Relaxed structures from a DFT study of CCH2CH2CCCH2CHC adsorbed on Ru(0001)

They can include metastable forms and reference structures, such as a clean host or a free molecule. Learned potentials proposed many of the starting structures, and made any amorphous part.

A slab (C8H7Ru64), relaxed in rev-vdW-DF2 with the first 32 atoms held:
79
Lattice="10.8425 0 0 -5.4212 9.3898 0 0 0 22.5" pbc="T T F"
Ru 0 1.565 6
Ru 2.711 1.565 6
Ru 5.421 1.565 6
Ru 8.132 1.565 6
Ru -1.355 3.912 6
Ru 1.355 3.912 6
Ru 4.066 3.912 6
Ru 6.777 3.912 6
Ru -2.711 6.26 6
Ru 0 6.26 6
Ru 2.711 6.26 6
Ru 5.421 6.26 6
Ru -4.066 8.607 6
Ru -1.355 8.607 6
Ru 1.355 8.607 6
Ru 4.066 8.607 6
Ru 1.355 0.783 8.138
Ru 4.066 0.783 8.138
Ru 6.777 0.783 8.138
Ru 9.487 0.783 8.138
Ru 0 3.13 8.138
Ru 2.711 3.13 8.138
Ru 5.421 3.13 8.138
Ru 8.132 3.13 8.138
Ru -1.355 5.477 8.138
Ru 1.355 5.477 8.138
Ru 4.066 5.477 8.138
Ru 6.777 5.477 8.138
Ru -2.711 7.825 8.138
Ru 0 7.825 8.138
Ru 2.711 7.825 8.138
Ru 5.421 7.825 8.138
Ru 2.712 6.263 10.245
Ru 4.058 8.603 10.238
Ru 0.008 1.558 10.268
Ru 2.72 1.561 10.263
Ru 5.438 1.559 10.273
Ru 8.133 1.561 10.279
Ru -1.359 3.911 10.261
Ru 1.363 3.911 10.263
Ru 4.074 3.924 10.265
Ru 6.79 3.913 10.268
Ru -2.703 6.241 10.257
Ru 5.437 6.244 10.278
Ru 0.007 6.257 10.268
Ru -4.064 8.602 10.272
Ru -1.344 8.607 10.265
Ru 1.361 8.599 10.277
Ru 6.787 0.74 12.33
Ru 1.359 0.81 12.326
Ru 4.082 0.796 12.325
Ru 9.502 0.779 12.322
Ru -0.02 3.13 12.336
Ru 2.723 3.123 12.326
Ru 1.358 5.46 12.325
Ru 0.038 7.836 12.322
Ru 2.708 7.821 12.323
Ru 5.356 3.051 12.376
Ru 8.194 3.058 12.422
Ru -1.249 5.458 12.408
Ru 4.047 5.469 12.411
Ru -2.689 7.89 12.364
Ru 5.422 7.863 12.374
Ru 6.746 5.487 12.594
C 6.769 3.691 13.654
C -2.523 6.278 13.658
C 5.792 6.874 14.121
C 5.117 5.66 14.16
C -2.712 7.327 14.584
C 6.489 3.816 15.13
H 4.315 3.974 15.238
C -4.105 7.436 15.164
H -1.869 7.737 15.151
C 5.185 4.645 15.291
H -4.36 8.484 15.391
H 6.403 2.826 15.609
H 7.335 4.346 15.604
H 6.675 6.869 16.116
H 5.162 5.151 16.272

A slab (C8H7Ru64), relaxed in rev-vdW-DF2 with the first 32 atoms held:
79
Lattice="10.8425 0 0 -5.4212 9.3898 0 0 0 22.5" pbc="T T F"
Ru 0 1.565 6
Ru 2.711 1.565 6
Ru 5.421 1.565 6
Ru 8.132 1.565 6
Ru -1.355 3.912 6
Ru 1.355 3.912 6
Ru 4.066 3.912 6
Ru 6.777 3.912 6
Ru -2.711 6.26 6
Ru 0 6.26 6
Ru 2.711 6.26 6
Ru 5.421 6.26 6
Ru -4.066 8.607 6
Ru -1.355 8.607 6
Ru 1.355 8.607 6
Ru 4.066 8.607 6
Ru 1.355 0.783 8.138
Ru 4.066 0.783 8.138
Ru 6.777 0.783 8.138
Ru 9.487 0.783 8.138
Ru 0 3.13 8.138
Ru 2.711 3.13 8.138
Ru 5.421 3.13 8.138
Ru 8.132 3.13 8.138
Ru -1.355 5.477 8.138
Ru 1.355 5.477 8.138
Ru 4.066 5.477 8.138
Ru 6.777 5.477 8.138
Ru -2.711 7.825 8.138
Ru 0 7.825 8.138
Ru 2.711 7.825 8.138
Ru 5.421 7.825 8.138
Ru 8.156 1.57 10.23
Ru 2.714 6.258 10.25
Ru -1.357 8.591 10.244
Ru -0.003 1.561 10.271
Ru 2.703 1.56 10.265
Ru 5.433 1.551 10.273
Ru -1.349 3.906 10.273
Ru 1.363 3.914 10.279
Ru 4.063 3.904 10.267
Ru 6.78 3.903 10.267
Ru -2.696 6.253 10.257
Ru 0.004 6.283 10.303
Ru 5.428 6.263 10.253
Ru -4.045 8.602 10.269
Ru 1.357 8.587 10.283
Ru 4.059 8.6 10.268
Ru 1.307 0.794 12.319
Ru 9.493 0.768 12.327
Ru -0.001 3.127 12.33
Ru 2.699 3.103 12.322
Ru 8.123 3.127 12.318
Ru 5.421 3.151 12.324
Ru -1.34 5.437 12.339
Ru 6.763 5.475 12.335
Ru 5.456 7.838 12.322
Ru 4.036 0.848 12.354
Ru 6.786 0.82 12.361
Ru 1.276 5.41 12.405
Ru 4.162 5.408 12.376
Ru -2.81 7.769 12.404
Ru 2.715 7.818 12.497
Ru 0.037 7.86 12.583
C 2.778 6.062 13.598
C -1.533 8.584 13.642
C 0.902 9.325 14.125
C 1.635 8.162 14.221
C 3.985 0.28 14.548
H 3.104 0.634 15.094
C 2.69 6.101 15.1
C 5.355 0.478 15.15
H 5.557 1.543 15.351
H 2.3 5.15 15.498
H 3.706 6.236 15.51
C 1.795 7.299 15.451
H 0.804 6.966 15.802
H 0.016 9.325 16.114
H 2.24 7.905 16.261

A slab (C8H7Ru64), relaxed in rev-vdW-DF2 with the first 32 atoms held:
79
Lattice="10.8425 0 0 -5.4212 9.3898 0 0 0 22.5" pbc="T T F"
Ru 0 1.565 6
Ru 2.711 1.565 6
Ru 5.421 1.565 6
Ru 8.132 1.565 6
Ru -1.355 3.912 6
Ru 1.355 3.912 6
Ru 4.066 3.912 6
Ru 6.777 3.912 6
Ru -2.711 6.26 6
Ru 0 6.26 6
Ru 2.711 6.26 6
Ru 5.421 6.26 6
Ru -4.066 8.607 6
Ru -1.355 8.607 6
Ru 1.355 8.607 6
Ru 4.066 8.607 6
Ru 1.355 0.783 8.138
Ru 4.066 0.783 8.138
Ru 6.777 0.783 8.138
Ru 9.487 0.783 8.138
Ru 0 3.13 8.138
Ru 2.711 3.13 8.138
Ru 5.421 3.13 8.138
Ru 8.132 3.13 8.138
Ru -1.355 5.477 8.138
Ru 1.355 5.477 8.138
Ru 4.066 5.477 8.138
Ru 6.777 5.477 8.138
Ru -2.711 7.825 8.138
Ru 0 7.825 8.138
Ru 2.711 7.825 8.138
Ru 5.421 7.825 8.138
Ru -1.356 3.887 10.239
Ru 0.015 6.238 10.232
Ru -2.72 6.268 10.243
Ru -1.35 8.603 10.24
Ru 1.39 8.61 10.245
Ru 0.006 1.577 10.284
Ru 2.711 1.561 10.279
Ru 5.431 1.565 10.289
Ru 8.129 1.579 10.292
Ru 1.355 3.902 10.279
Ru 4.077 3.91 10.273
Ru 6.795 3.905 10.281
Ru 2.723 6.266 10.264
Ru 5.416 6.272 10.264
Ru -4.05 8.605 10.283
Ru 4.069 8.598 10.279
Ru 1.32 0.817 12.34
Ru 4.04 0.806 12.344
Ru 9.513 0.772 12.329
Ru 2.706 3.122 12.329
Ru 5.439 3.156 12.337
Ru 1.415 5.449 12.31
Ru 4.064 5.49 12.329
Ru 6.724 5.497 12.321
Ru -1.367 5.578 12.326
Ru 5.429 7.831 12.334
Ru 6.748 0.849 12.42
Ru 0.05 3.135 12.432
Ru 8.099 3.141 12.431
Ru 0.023 7.768 12.38
Ru 2.785 7.807 12.422
Ru -2.701 7.832 12.46
C -1.344 4.053 13.62
C 1.418 8.567 13.646
C -1.282 6.871 14.007
C -1.209 8.288 13.951
C 6.303 0.039 14.619
C -0.584 9.207 15.008
H 4.298 0.777 15.102
C -1.456 4.515 15.061
C -1.033 6.001 15.234
H 6.942 0.561 15.341
H -2.513 4.403 15.364
H 0.058 6.044 15.415
H -0.862 3.871 15.734
H -0.638 8.73 16.009
H -1.523 6.432 16.126

A slab (C8H7Ru64), relaxed in rev-vdW-DF2 with the first 32 atoms held:
79
Lattice="10.8425 0 0 -5.4212 9.3898 0 0 0 22.5" pbc="T T F"
Ru 0 1.565 6
Ru 2.711 1.565 6
Ru 5.421 1.565 6
Ru 8.132 1.565 6
Ru -1.355 3.912 6
Ru 1.355 3.912 6
Ru 4.066 3.912 6
Ru 6.777 3.912 6
Ru -2.711 6.26 6
Ru 0 6.26 6
Ru 2.711 6.26 6
Ru 5.421 6.26 6
Ru -4.066 8.607 6
Ru -1.355 8.607 6
Ru 1.355 8.607 6
Ru 4.066 8.607 6
Ru 1.355 0.783 8.138
Ru 4.066 0.783 8.138
Ru 6.777 0.783 8.138
Ru 9.487 0.783 8.138
Ru 0 3.13 8.138
Ru 2.711 3.13 8.138
Ru 5.421 3.13 8.138
Ru 8.132 3.13 8.138
Ru -1.355 5.477 8.138
Ru 1.355 5.477 8.138
Ru 4.066 5.477 8.138
Ru 6.777 5.477 8.138
Ru -2.711 7.825 8.138
Ru 0 7.825 8.138
Ru 2.711 7.825 8.138
Ru 5.421 7.825 8.138
Ru 2.737 1.575 10.233
Ru 5.434 6.227 10.227
Ru -4.039 8.605 10.234
Ru 4.074 8.603 10.246
Ru -0.002 1.565 10.257
Ru 5.416 1.556 10.289
Ru 8.142 1.556 10.275
Ru -1.366 3.912 10.27
Ru 1.37 3.9 10.282
Ru 4.057 3.915 10.294
Ru 6.789 3.914 10.279
Ru -2.71 6.247 10.267
Ru 2.718 6.248 10.284
Ru 0.007 6.253 10.273
Ru -1.347 8.617 10.275
Ru 1.355 8.614 10.276
Ru 6.752 0.791 12.338
Ru 5.446 3.114 12.332
Ru 8.125 3.132 12.335
Ru -0.035 3.175 12.326
Ru -1.367 5.481 12.334
Ru 1.349 5.451 12.34
Ru -2.662 7.794 12.313
Ru -0.011 7.84 12.333
Ru 2.652 7.827 12.322
Ru 5.452 7.859 12.337
Ru 9.518 0.733 12.44
Ru 1.294 0.756 12.368
Ru 4.103 0.75 12.432
Ru 2.69 3.184 12.425
Ru 6.841 5.419 12.416
Ru 3.997 5.481 12.427
C 2.646 1.558 13.635
C 5.51 6.263 13.624
C 0.2 0.511 14.122
C 4.838 8.76 14.069
C 4.606 6.381 14.681
C 2.3 1.427 15.104
C 4.262 7.806 15.109
H 0.336 2.354 15.211
H 3.173 7.949 15.233
C 0.756 1.334 15.265
H 4.425 5.567 15.392
H 2.762 0.499 15.487
H 2.708 2.263 15.698
H 4.706 7.998 16.108
H 0.487 0.916 16.252

A slab (C8H7Ru64), relaxed in rev-vdW-DF2 with the first 32 atoms held:
79
Lattice="10.8425 0 0 -5.4212 9.3898 0 0 0 22.5" pbc="T T F"
Ru 0 1.565 6
Ru 2.711 1.565 6
Ru 5.421 1.565 6
Ru 8.132 1.565 6
Ru -1.355 3.912 6
Ru 1.355 3.912 6
Ru 4.066 3.912 6
Ru 6.777 3.912 6
Ru -2.711 6.26 6
Ru 0 6.26 6
Ru 2.711 6.26 6
Ru 5.421 6.26 6
Ru -4.066 8.607 6
Ru -1.355 8.607 6
Ru 1.355 8.607 6
Ru 4.066 8.607 6
Ru 1.355 0.783 8.138
Ru 4.066 0.783 8.138
Ru 6.777 0.783 8.138
Ru 9.487 0.783 8.138
Ru 0 3.13 8.138
Ru 2.711 3.13 8.138
Ru 5.421 3.13 8.138
Ru 8.132 3.13 8.138
Ru -1.355 5.477 8.138
Ru 1.355 5.477 8.138
Ru 4.066 5.477 8.138
Ru 6.777 5.477 8.138
Ru -2.711 7.825 8.138
Ru 0 7.825 8.138
Ru 2.711 7.825 8.138
Ru 5.421 7.825 8.138
Ru 2.7 1.57 10.24
Ru -4.073 8.617 10.241
Ru -1.369 8.612 10.248
Ru 1.381 8.62 10.239
Ru 8.131 1.549 10.284
Ru 0.022 1.575 10.277
Ru 5.451 1.554 10.268
Ru -1.353 3.915 10.264
Ru 1.362 3.893 10.284
Ru 4.068 3.897 10.271
Ru 6.793 3.91 10.275
Ru -2.698 6.235 10.254
Ru -0.006 6.253 10.277
Ru 2.712 6.257 10.28
Ru 5.43 6.254 10.268
Ru 4.067 8.606 10.273
Ru 4.102 0.801 12.335
Ru 9.534 0.801 12.337
Ru 5.475 3.127 12.33
Ru 8.128 3.116 12.334
Ru -0.029 3.153 12.336
Ru 1.388 5.41 12.334
Ru 4.074 5.457 12.342
Ru 6.768 5.463 12.328
Ru -2.72 7.771 12.337
Ru 5.419 7.843 12.329
Ru 1.284 0.737 12.404
Ru 6.803 0.82 12.441
Ru 2.724 3.188 12.432
Ru -0.06 7.822 12.383
Ru 2.797 7.767 12.393
Ru -1.28 5.522 12.483
C 2.658 1.533 13.621
C 1.397 8.512 13.61
C -0.71 6.832 14.132
C -1.682 7.833 14.073
C 3.59 0.928 14.504
H 1.078 5.949 14.984
H 4.274 1.583 15.056
C 1.23 8.127 15.068
C -2.007 8.915 15.094
C 0.404 6.804 15.172
H -3.055 8.772 15.415
H 2.211 8.005 15.558
H 0.713 8.946 15.596
H -1.377 8.812 15.994
H 0.004 6.678 16.195
